Relaxed surfaces of CuPt2S4 (Fd-3m)

Miller indices refer to the conventional cell with roughly a = 9.9 Å. A slab's termination, or an adsorbate's site, needn't be the most stable one. Unless it was free, the lattice is the bulk crystal's, which may come from another functional.

A (111) slab (8 Cu, 16 Pt and 32 S atoms), relaxed in RPBE:
56
Lattice="7.1735 0 0 0 12.4249 0 0 0 25.9343" pbc="T T F"
Pt 5.38 2.98 7.423
S 1.793 7.447 8.645
S 5.38 1.081 8.721
S 3.69 4.084 8.683
S 7.07 4.084 8.683
S 0.155 10.272 8.667
S 3.432 10.272 8.667
S 1.793 1.021 8.819
Cu 1.793 5.257 8.814
S 5.38 7.262 8.805
Cu 5.38 11.267 8.871
Pt 3.592 2.067 10.035
Pt 7.168 2.067 10.035
Pt 5.38 5.174 10.029
Pt 0.014 8.295 10.035
Pt 3.573 8.295 10.035
Pt 1.793 11.371 10.051
S 5.38 3.102 11.288
S 1.793 9.314 11.296
S 3.736 6.307 11.437
S 7.024 6.307 11.437
S 5.38 9.158 11.437
S 0.156 0.084 11.473
S 3.431 0.084 11.473
S 1.793 2.927 11.489
Cu 1.793 5.167 12.21
Cu 5.38 11.409 12.212
Pt 5.38 7.265 12.936
Pt 1.793 1.019 12.998
Cu 5.38 3.117 13.724
Cu 1.793 9.299 13.722
S 5.38 5.356 14.445
S 0.149 1.977 14.498
S 3.437 1.977 14.498
S 3.743 8.2 14.461
S 7.018 8.2 14.461
S 1.793 11.55 14.497
S 1.793 5.181 14.647
S 5.38 11.395 14.638
Pt 1.793 3.109 15.905
Pt 0.006 6.216 15.899
Pt 3.581 6.216 15.899
Pt 5.38 9.337 15.883
Pt 3.601 12.413 15.9
Pt 7.16 12.413 15.9
S 1.793 1.021 17.129
Cu 5.38 3.026 17.12
S 5.38 7.262 17.115
Cu 1.793 9.442 17.064
S 1.793 7.202 17.213
S 5.38 0.837 17.289
S 0.104 4.199 17.252
S 3.483 4.199 17.252
S 3.742 10.436 17.268
S 7.018 10.436 17.268
Pt 1.793 5.303 18.511

A (111) slab with C added as an adsorbate (1 C, 8 Cu, 16 Pt and 32 S atoms), relaxed in RPBE with the first 39 atoms held:
57
Lattice="7.1735 0 0 0 12.4249 0 0 0 25.9343" pbc="T T F"
Pt 5.38 2.98 6.173
S 3.69 4.084 7.433
S 7.07 4.084 7.433
S 1.793 7.447 7.395
S 0.155 10.272 7.417
S 3.432 10.272 7.417
S 5.38 1.081 7.471
S 1.793 1.021 7.569
Cu 1.793 5.257 7.564
S 5.38 7.262 7.555
Cu 5.38 11.267 7.621
Pt 3.592 2.067 8.785
Pt 7.168 2.067 8.785
Pt 5.38 5.174 8.779
Pt 0.014 8.295 8.785
Pt 3.573 8.295 8.785
Pt 1.793 11.371 8.801
S 5.38 3.102 10.038
S 1.793 9.314 10.046
S 0.156 0.084 10.223
S 3.431 0.084 10.223
S 1.793 2.927 10.239
S 3.736 6.307 10.187
S 7.024 6.307 10.187
S 5.38 9.158 10.187
Cu 1.793 5.167 10.96
Cu 5.38 11.409 10.962
Pt 1.793 1.019 11.748
Pt 5.38 7.265 11.686
Cu 5.38 3.117 12.474
Cu 1.793 9.299 12.472
S 0.149 1.977 13.248
S 3.437 1.977 13.248
S 5.38 5.356 13.195
S 3.743 8.2 13.211
S 7.018 8.2 13.211
S 1.793 11.55 13.247
S 1.793 5.181 13.397
S 5.38 11.395 13.388
Pt 3.601 0.009 14.642
Pt 3.561 6.2 14.643
Pt 5.383 9.325 14.627
Pt 7.16 12.412 14.64
Pt 1.71 3.156 14.671
Pt 7.165 6.101 14.663
Cu 5.664 3.136 15.78
C 0.157 4.244 15.768
Cu 1.798 9.417 15.801
S 1.776 1.051 15.871
S 5.381 7.221 15.856
S 5.392 0.913 15.984
S 3.543 4.133 15.97
S 1.73 7.163 15.981
S 3.744 10.437 16.008
S 7.021 10.424 15.997
S 0.428 4.394 17.416
Pt 2.45 5.535 17.457

A (111) slab (8 Cu, 16 Pt and 32 S atoms), relaxed in RPBE with the first 39 atoms held:
56
Lattice="7.1735 0 0 0 12.4249 0 0 0 25.9343" pbc="T T F"
Pt 5.38 2.98 6.173
S 3.69 4.084 7.433
S 7.07 4.084 7.433
S 1.793 7.447 7.395
S 0.155 10.272 7.417
S 3.432 10.272 7.417
S 5.38 1.081 7.471
S 1.793 1.021 7.569
Cu 1.793 5.257 7.564
S 5.38 7.262 7.555
Cu 5.38 11.267 7.621
Pt 3.592 2.067 8.785
Pt 7.168 2.067 8.785
Pt 5.38 5.174 8.779
Pt 0.014 8.295 8.785
Pt 3.573 8.295 8.785
Pt 1.793 11.371 8.801
S 5.38 3.102 10.038
S 1.793 9.314 10.046
S 0.156 0.084 10.223
S 3.431 0.084 10.223
S 1.793 2.927 10.239
S 3.736 6.307 10.187
S 7.024 6.307 10.187
S 5.38 9.158 10.187
Cu 1.793 5.167 10.96
Cu 5.38 11.409 10.962
Pt 1.793 1.019 11.748
Pt 5.38 7.265 11.686
Cu 5.38 3.117 12.474
Cu 1.793 9.299 12.472
S 0.149 1.977 13.248
S 3.437 1.977 13.248
S 5.38 5.356 13.195
S 3.743 8.2 13.211
S 7.018 8.2 13.211
S 1.793 11.55 13.247
S 1.793 5.181 13.397
S 5.38 11.395 13.388
Pt 1.796 3.134 14.639
Pt 0.04 6.213 14.622
Pt 3.607 6.21 14.623
Pt 5.387 9.325 14.625
Pt 3.587 12.413 14.646
Pt 7.157 0 14.651
Cu 1.783 9.336 15.846
S 1.784 1.05 15.873
S 5.419 7.242 15.851
S 5.337 0.858 16.027
S 1.813 7.018 16.009
S 3.722 10.397 15.988
S 7.027 10.413 15.999
S 3.302 4.279 16.063
Cu 5.186 3.016 16.549
Pt 1.071 4.795 16.859
S 6.576 3.919 17.95

A (111) slab with CH3 added as an adsorbate (1 C, 8 Cu, 3 H, 16 Pt and 32 S atoms), relaxed in RPBE with the first 39 atoms held:
60
Lattice="7.1735 0 0 0 12.4249 0 0 0 25.9343" pbc="T T F"
Pt 5.38 2.98 6.173
S 3.69 4.084 7.433
S 7.07 4.084 7.433
S 1.793 7.447 7.395
S 0.155 10.272 7.417
S 3.432 10.272 7.417
S 5.38 1.081 7.471
S 1.793 1.021 7.569
Cu 1.793 5.257 7.564
S 5.38 7.262 7.555
Cu 5.38 11.267 7.621
Pt 3.592 2.067 8.785
Pt 7.168 2.067 8.785
Pt 5.38 5.174 8.779
Pt 0.014 8.295 8.785
Pt 3.573 8.295 8.785
Pt 1.793 11.371 8.801
S 5.38 3.102 10.038
S 1.793 9.314 10.046
S 0.156 0.084 10.223
S 3.431 0.084 10.223
S 1.793 2.927 10.239
S 3.736 6.307 10.187
S 7.024 6.307 10.187
S 5.38 9.158 10.187
Cu 1.793 5.167 10.96
Cu 5.38 11.409 10.962
Pt 1.793 1.019 11.748
Pt 5.38 7.265 11.686
Cu 5.38 3.117 12.474
Cu 1.793 9.299 12.472
S 0.149 1.977 13.248
S 3.437 1.977 13.248
S 5.38 5.356 13.195
S 3.743 8.2 13.211
S 7.018 8.2 13.211
S 1.793 11.55 13.247
S 1.793 5.181 13.397
S 5.38 11.395 13.388
Pt 0.002 6.223 14.602
Pt 3.578 6.2 14.642
Pt 5.381 9.333 14.633
Pt 1.819 3.119 14.653
Pt 3.605 12.414 14.652
Pt 7.168 12.408 14.652
Cu 5.424 3.083 15.847
S 1.803 1.03 15.878
S 5.377 7.256 15.86
Cu 1.791 9.397 15.872
S 5.399 0.879 16.011
S 3.525 4.196 15.959
S 0.171 4.252 16.032
S 1.756 7.116 15.984
S 3.737 10.42 16.007
S 7.02 10.422 16.012
Pt 1.137 5.812 17.68
H 1.373 8.075 19.099
C 1.746 7.046 19.194
H 2.841 7.058 19.287
H 1.306 6.585 20.1

A (111) slab (8 Cu, 16 Pt and 32 S atoms), relaxed in RPBE with the first 39 atoms held:
56
Lattice="7.1735 0 0 0 12.4249 0 0 0 25.9343" pbc="T T F"
Pt 5.38 2.98 6.173
S 3.69 4.084 7.433
S 7.07 4.084 7.433
S 1.793 7.447 7.395
S 0.155 10.272 7.417
S 3.432 10.272 7.417
S 5.38 1.081 7.471
S 1.793 1.021 7.569
Cu 1.793 5.257 7.564
S 5.38 7.262 7.555
Cu 5.38 11.267 7.621
Pt 3.592 2.067 8.785
Pt 7.168 2.067 8.785
Pt 5.38 5.174 8.779
Pt 0.014 8.295 8.785
Pt 3.573 8.295 8.785
Pt 1.793 11.371 8.801
S 5.38 3.102 10.038
S 1.793 9.314 10.046
S 0.156 0.084 10.223
S 3.431 0.084 10.223
S 1.793 2.927 10.239
S 3.736 6.307 10.187
S 7.024 6.307 10.187
S 5.38 9.158 10.187
Cu 1.793 5.167 10.96
Cu 5.38 11.409 10.962
Pt 1.793 1.019 11.748
Pt 5.38 7.265 11.686
Cu 5.38 3.117 12.474
Cu 1.793 9.299 12.472
S 0.149 1.977 13.248
S 3.437 1.977 13.248
S 5.38 5.356 13.195
S 3.743 8.2 13.211
S 7.018 8.2 13.211
S 1.793 11.55 13.247
S 1.793 5.181 13.397
S 5.38 11.395 13.388
Pt 0.022 6.204 14.626
Pt 3.595 6.204 14.633
Pt 5.382 9.331 14.63
Pt 3.603 12.409 14.646
Pt 1.808 3.113 14.654
Pt 7.161 12.407 14.65
Cu 5.337 3.039 15.797
S 5.396 7.247 15.848
Cu 1.784 9.42 15.817
S 1.799 1.02 15.878
S 5.388 0.852 16.015
S 0.099 4.156 16.018
S 3.491 4.211 15.969
S 1.843 7.178 16.01
S 3.736 10.422 16.003
S 7.014 10.43 16.016
Pt 1.042 5.632 17.421

A (111) slab with CH3 added as an adsorbate (1 C, 8 Cu, 3 H, 16 Pt and 32 S atoms), relaxed in RPBE with the first 39 atoms held:
60
Lattice="7.1735 0 0 0 12.4249 0 0 0 25.9343" pbc="T T F"
Pt 5.38 2.98 6.173
S 3.69 4.084 7.433
S 7.07 4.084 7.433
S 1.793 7.447 7.395
S 0.155 10.272 7.417
S 3.432 10.272 7.417
S 5.38 1.081 7.471
S 1.793 1.021 7.569
Cu 1.793 5.257 7.564
S 5.38 7.262 7.555
Cu 5.38 11.267 7.621
Pt 3.592 2.067 8.785
Pt 7.168 2.067 8.785
Pt 5.38 5.174 8.779
Pt 0.014 8.295 8.785
Pt 3.573 8.295 8.785
Pt 1.793 11.371 8.801
S 5.38 3.102 10.038
S 1.793 9.314 10.046
S 0.156 0.084 10.223
S 3.431 0.084 10.223
S 1.793 2.927 10.239
S 3.736 6.307 10.187
S 7.024 6.307 10.187
S 5.38 9.158 10.187
Cu 1.793 5.167 10.96
Cu 5.38 11.409 10.962
Pt 1.793 1.019 11.748
Pt 5.38 7.265 11.686
Cu 5.38 3.117 12.474
Cu 1.793 9.299 12.472
S 0.149 1.977 13.248
S 3.437 1.977 13.248
S 5.38 5.356 13.195
S 3.743 8.2 13.211
S 7.018 8.2 13.211
S 1.793 11.55 13.247
S 1.793 5.181 13.397
S 5.38 11.395 13.388
Pt 3.599 0.019 14.644
Pt 7.15 0.023 14.646
Pt 1.812 3.121 14.598
Pt 0.025 6.219 14.645
Pt 5.385 9.342 14.628
Pt 3.545 6.229 14.652
Cu 1.789 9.4 15.724
S 1.791 1.071 15.864
S 1.769 7.199 15.933
S 5.385 7.261 15.856
S 5.36 0.973 15.982
S 3.724 10.445 15.985
S 7.033 10.453 15.991
S 3.079 4.333 16.134
Cu 5.371 3.141 16.466
Pt 0.648 4.322 16.631
S 6.086 4.569 18.092
H 6.855 2.489 19.205
C 6.381 3.424 19.52
H 5.41 3.215 19.986
H 7.029 3.949 20.234

A (111) slab with CH3 added as an adsorbate (1 C, 8 Cu, 3 H, 16 Pt and 32 S atoms), relaxed in RPBE with the first 39 atoms held:
60
Lattice="7.1735 0 0 0 12.4249 0 0 0 25.9343" pbc="T T F"
Pt 5.38 2.98 6.173
S 3.69 4.084 7.433
S 7.07 4.084 7.433
S 1.793 7.447 7.395
S 0.155 10.272 7.417
S 3.432 10.272 7.417
S 5.38 1.081 7.471
S 1.793 1.021 7.569
Cu 1.793 5.257 7.564
S 5.38 7.262 7.555
Cu 5.38 11.267 7.621
Pt 3.592 2.067 8.785
Pt 7.168 2.067 8.785
Pt 5.38 5.174 8.779
Pt 0.014 8.295 8.785
Pt 3.573 8.295 8.785
Pt 1.793 11.371 8.801
S 5.38 3.102 10.038
S 1.793 9.314 10.046
S 0.156 0.084 10.223
S 3.431 0.084 10.223
S 1.793 2.927 10.239
S 3.736 6.307 10.187
S 7.024 6.307 10.187
S 5.38 9.158 10.187
Cu 1.793 5.167 10.96
Cu 5.38 11.409 10.962
Pt 1.793 1.019 11.748
Pt 5.38 7.265 11.686
Cu 5.38 3.117 12.474
Cu 1.793 9.299 12.472
S 0.149 1.977 13.248
S 3.437 1.977 13.248
S 5.38 5.356 13.195
S 3.743 8.2 13.211
S 7.018 8.2 13.211
S 1.793 11.55 13.247
S 1.793 5.181 13.397
S 5.38 11.395 13.388
Pt 1.782 3.105 14.627
Pt 0.015 6.219 14.644
Pt 3.57 6.23 14.635
Pt 5.38 9.341 14.631
Pt 3.602 12.418 14.65
Pt 7.157 12.419 14.651
Cu 1.792 9.377 15.728
S 1.793 1.024 15.876
S 1.794 7.186 15.933
S 5.374 7.264 15.862
S 5.381 0.86 16.032
Cu 5.313 3.067 16.01
S 0.124 4.196 16
S 3.717 10.429 15.99
S 7.042 10.43 15.99
S 3.404 4.257 16.055
Pt 1.56 4.345 17.696
H 6.662 3.433 19.129
C 0.176 4.287 19.2
H 6.774 5.223 19.255
H 0.788 4.181 20.116

A (111) slab with C added as an adsorbate (1 C, 8 Cu, 16 Pt and 32 S atoms), relaxed in RPBE with the first 39 atoms held:
57
Lattice="7.1735 0 0 0 12.4249 0 0 0 25.9343" pbc="T T F"
Pt 5.38 2.98 6.173
S 3.69 4.084 7.433
S 7.07 4.084 7.433
S 1.793 7.447 7.395
S 0.155 10.272 7.417
S 3.432 10.272 7.417
S 5.38 1.081 7.471
S 1.793 1.021 7.569
Cu 1.793 5.257 7.564
S 5.38 7.262 7.555
Cu 5.38 11.267 7.621
Pt 3.592 2.067 8.785
Pt 7.168 2.067 8.785
Pt 5.38 5.174 8.779
Pt 0.014 8.295 8.785
Pt 3.573 8.295 8.785
Pt 1.793 11.371 8.801
S 5.38 3.102 10.038
S 1.793 9.314 10.046
S 0.156 0.084 10.223
S 3.431 0.084 10.223
S 1.793 2.927 10.239
S 3.736 6.307 10.187
S 7.024 6.307 10.187
S 5.38 9.158 10.187
Cu 1.793 5.167 10.96
Cu 5.38 11.409 10.962
Pt 1.793 1.019 11.748
Pt 5.38 7.265 11.686
Cu 5.38 3.117 12.474
Cu 1.793 9.299 12.472
S 0.149 1.977 13.248
S 3.437 1.977 13.248
S 5.38 5.356 13.195
S 3.743 8.2 13.211
S 7.018 8.2 13.211
S 1.793 11.55 13.247
S 1.793 5.181 13.397
S 5.38 11.395 13.388
Pt 0.039 6.268 14.598
Pt 5.391 9.347 14.601
Pt 3.573 12.401 14.642
Pt 7.136 12.4 14.63
Pt 1.635 3.094 14.718
Pt 3.666 6.206 14.716
S 5.444 7.347 15.836
Cu 1.797 9.297 15.769
S 1.72 0.987 15.867
Cu 4.887 2.956 15.927
S 5.338 0.809 16.024
S 1.81 7.083 15.997
S 3.71 10.4 15.968
S 7.059 10.402 15.972
C 4 4.798 16.247
Pt 7.018 4.276 16.271
S 2.732 3.702 16.655
S 5.226 4.981 17.519

A (111) slab with C added as an adsorbate (1 C, 8 Cu, 16 Pt and 32 S atoms), relaxed in RPBE with the first 39 atoms held:
57
Lattice="7.1735 0 0 0 12.4249 0 0 0 25.9343" pbc="T T F"
Pt 5.38 2.98 6.173
S 3.69 4.084 7.433
S 7.07 4.084 7.433
S 1.793 7.447 7.395
S 0.155 10.272 7.417
S 3.432 10.272 7.417
S 5.38 1.081 7.471
S 1.793 1.021 7.569
Cu 1.793 5.257 7.564
S 5.38 7.262 7.555
Cu 5.38 11.267 7.621
Pt 3.592 2.067 8.785
Pt 7.168 2.067 8.785
Pt 5.38 5.174 8.779
Pt 0.014 8.295 8.785
Pt 3.573 8.295 8.785
Pt 1.793 11.371 8.801
S 5.38 3.102 10.038
S 1.793 9.314 10.046
S 0.156 0.084 10.223
S 3.431 0.084 10.223
S 1.793 2.927 10.239
S 3.736 6.307 10.187
S 7.024 6.307 10.187
S 5.38 9.158 10.187
Cu 1.793 5.167 10.96
Cu 5.38 11.409 10.962
Pt 1.793 1.019 11.748
Pt 5.38 7.265 11.686
Cu 5.38 3.117 12.474
Cu 1.793 9.299 12.472
S 0.149 1.977 13.248
S 3.437 1.977 13.248
S 5.38 5.356 13.195
S 3.743 8.2 13.211
S 7.018 8.2 13.211
S 1.793 11.55 13.247
S 1.793 5.181 13.397
S 5.38 11.395 13.388
Pt 3.597 0.008 14.647
Pt 1.727 3.168 14.638
Pt 0.011 6.232 14.617
Pt 3.561 6.219 14.62
Pt 5.382 9.339 14.624
Pt 7.156 12.42 14.641
Cu 1.797 9.336 15.738
S 5.376 7.256 15.842
S 1.767 1.075 15.868
Cu 5.119 3.029 15.907
S 5.385 0.871 16.011
S 3.313 4.288 16.031
S 1.778 7.126 15.951
S 3.713 10.429 15.978
S 7.049 10.419 15.977
Pt 0.162 4.206 16.464
C 6.506 4.773 18.016
S 5.945 5.178 19.415

A (111) slab (8 Cu, 16 Pt and 32 S atoms), relaxed in RPBE with the first 39 atoms held:
56
Lattice="7.1735 0 0 0 12.4249 0 0 0 25.9343" pbc="T T F"
Pt 5.38 2.98 6.173
S 3.69 4.084 7.433
S 7.07 4.084 7.433
S 1.793 7.447 7.395
S 0.155 10.272 7.417
S 3.432 10.272 7.417
S 5.38 1.081 7.471
S 1.793 1.021 7.569
Cu 1.793 5.257 7.564
S 5.38 7.262 7.555
Cu 5.38 11.267 7.621
Pt 3.592 2.067 8.785
Pt 7.168 2.067 8.785
Pt 5.38 5.174 8.779
Pt 0.014 8.295 8.785
Pt 3.573 8.295 8.785
Pt 1.793 11.371 8.801
S 5.38 3.102 10.038
S 1.793 9.314 10.046
S 0.156 0.084 10.223
S 3.431 0.084 10.223
S 1.793 2.927 10.239
S 3.736 6.307 10.187
S 7.024 6.307 10.187
S 5.38 9.158 10.187
Cu 1.793 5.167 10.96
Cu 5.38 11.409 10.962
Pt 1.793 1.019 11.748
Pt 5.38 7.265 11.686
Cu 5.38 3.117 12.474
Cu 1.793 9.299 12.472
S 0.149 1.977 13.248
S 3.437 1.977 13.248
S 5.38 5.356 13.195
S 3.743 8.2 13.211
S 7.018 8.2 13.211
S 1.793 11.55 13.247
S 1.793 5.181 13.397
S 5.38 11.395 13.388
Pt 3.601 0.01 14.646
Pt 1.812 3.121 14.6
Pt 0.041 6.247 14.643
Pt 5.382 9.332 14.63
Pt 7.155 0.003 14.651
Pt 3.535 6.231 14.661
Cu 1.794 9.428 15.699
S 1.793 1.062 15.864
S 1.781 7.245 15.919
S 5.382 7.26 15.865
S 3.728 10.441 15.983
S 7.035 10.439 15.991
S 5.376 0.826 16.055
S 2.914 4.4 16.186
Pt 0.595 4.436 16.586
Cu 5.621 2.885 16.678
S 6.069 4.567 17.993
